Relaxed point defects in ZnCdHg2S4 (P2221)

Each is one defect in a periodic cell, named by the atoms that it adds and removes. Nearby atoms may have rearranged, and its site needn't be the most stable one. Unless it was free, the lattice is the bulk crystal's, which may come from another functional.

One Zn vacancy (Cd16Hg32S64Zn15), relaxed in r2SCAN:
127
Lattice="0 0 11.5686 -11.5273 0 -5.7843 0 -23.1028 0" pbc="T T T"
S -10.079 -18.494 -5.004
Hg -8.755 -13.197 -4.334
Hg -11.519 -10.088 -4.315
Hg -11.456 -16.433 -4.243
S -10.299 -19.989 -3.533
S -7.012 -23.097 -2.962
S -7.392 -17.787 -2.951
S -10.065 -14.75 -2.851
S -7.257 -11.593 -2.894
S -10.115 -8.481 -2.886
S -7.316 -5.396 -2.859
S -10.072 -2.691 -2.756
Cd -5.753 -18.999 -1.502
Hg -11.488 -13.13 -1.534
Hg -5.779 -6.859 -1.452
Zn -8.655 -4.064 -1.473
Zn -5.787 -1.382 -1.48
Zn -11.513 -1.337 -1.497
Hg -8.242 -16.088 -1.417
Hg -5.755 -13.03 -1.43
Hg -8.582 -9.945 -1.449
Hg -2.866 -9.931 -1.432
Cd -8.394 -21.862 -1.316
S -7.245 -2.696 -0.191
S -1.459 -2.676 -0.19
S -10.256 -23.017 -0.077
S -10.1 -11.521 -0.06
S -9.973 -5.405 -0.073
S -4.217 -5.387 -0.067
S -9.937 -17.694 -0.025
S -4.221 -17.667 0.037
S -4.225 -11.581 0.009
S -7.122 -8.49 0.023
S -1.373 -8.468 0.015
S -4.556 -0.021 -0.018
S -1.685 -20.465 0.113
S -1.275 -14.725 0.088
S -7.146 -14.526 0.146
S -7.182 -20.32 0.211
Zn -0.134 -21.691 1.314
Zn -11.512 -21.684 1.447
Hg -11.512 -16.374 1.399
Hg -2.844 -13.232 1.444
Hg -8.648 -7.018 1.43
Hg -2.906 -7.011 1.433
Cd -5.77 -4.023 1.426
Cd -0.013 -4.032 1.42
Cd -8.678 -1.316 1.419
Cd -2.88 -1.3 1.428
Zn -5.765 -21.74 1.462
Zn -8.723 -19.009 1.457
Zn -2.962 -19.031 1.462
Hg -5.727 -16.27 1.473
Hg -8.836 -13.08 1.45
Hg -5.734 -10.146 1.455
S -4.348 -20.399 2.746
S -10.079 -20.387 2.771
S -1.242 -23.052 2.868
S -7.331 -17.717 2.884
S -1.73 -17.658 2.89
S -10.189 -14.664 2.914
S -4.416 -14.578 2.922
S -7.278 -11.562 2.896
S -1.469 -11.584 2.894
S -10.142 -8.472 2.885
S -4.369 -8.492 2.889
S -7.312 -5.392 2.926
S -1.548 -5.4 2.923
S -7.043 -0.012 2.862
S -10.084 -2.691 3.03
S -4.3 -2.691 3.032
Hg -8.271 -15.733 4.083
Cd -2.882 -21.742 4.336
Cd -0.07 -18.951 4.286
Hg -2.848 -9.956 4.321
Hg -8.601 -9.897 4.321
Hg -5.754 -6.857 4.316
Hg -0.005 -6.871 4.319
Zn -8.641 -4.044 4.311
Zn -2.867 -4.047 4.308
Zn -5.763 -1.353 4.304
Cd -8.555 -21.702 4.388
Cd -5.776 -19.114 4.442
Hg -2.94 -15.953 4.43
Hg -5.79 -12.953 4.41
S -7.229 -2.676 5.594
S -1.419 -2.69 5.574
S -10.3 -23.053 5.744
S -9.979 -5.38 5.705
S -4.209 -5.374 5.709
S -10.011 -11.528 5.784
S -4.247 -11.53 5.816
S -7.131 -8.458 5.801
S -1.398 -8.463 5.787
S -4.478 -0.026 5.752
S -1.422 -20.372 5.928
S -4.161 -17.692 5.858
S -7.069 -14.632 5.905
S -1.342 -14.617 5.851
S -7.228 -20.367 5.996
Zn -5.764 -21.69 7.102
Hg -0.027 -10.081 7.237
Hg -8.675 -7 7.208
Hg -2.915 -7.001 7.217
Cd 0 -4.052 7.206
Cd -5.781 -4.03 7.202
Cd -2.868 -1.356 7.192
Cd -8.692 -1.299 7.178
Zn -2.834 -19.032 7.259
Hg -2.88 -13.161 7.264
Hg -5.779 -10.095 7.265
Hg -5.734 -16.456 7.395
S -4.323 -20.393 8.456
S -1.248 -0.002 8.621
S -1.486 -17.739 8.713
S -4.366 -14.643 8.697
S -1.465 -11.565 8.716
S -4.368 -8.477 8.686
S -1.561 -5.388 8.712
S -4.315 -2.697 8.818
Cd -2.981 -21.847 10.01
Hg -2.823 -16.042 10.13
Hg -0.015 -6.855 10.107
Zn -2.886 -4.047 10.11
Zn 0.001 -1.339 10.098
Hg -0.015 -13.026 10.207
Cd -0.027 -19.176 10.273
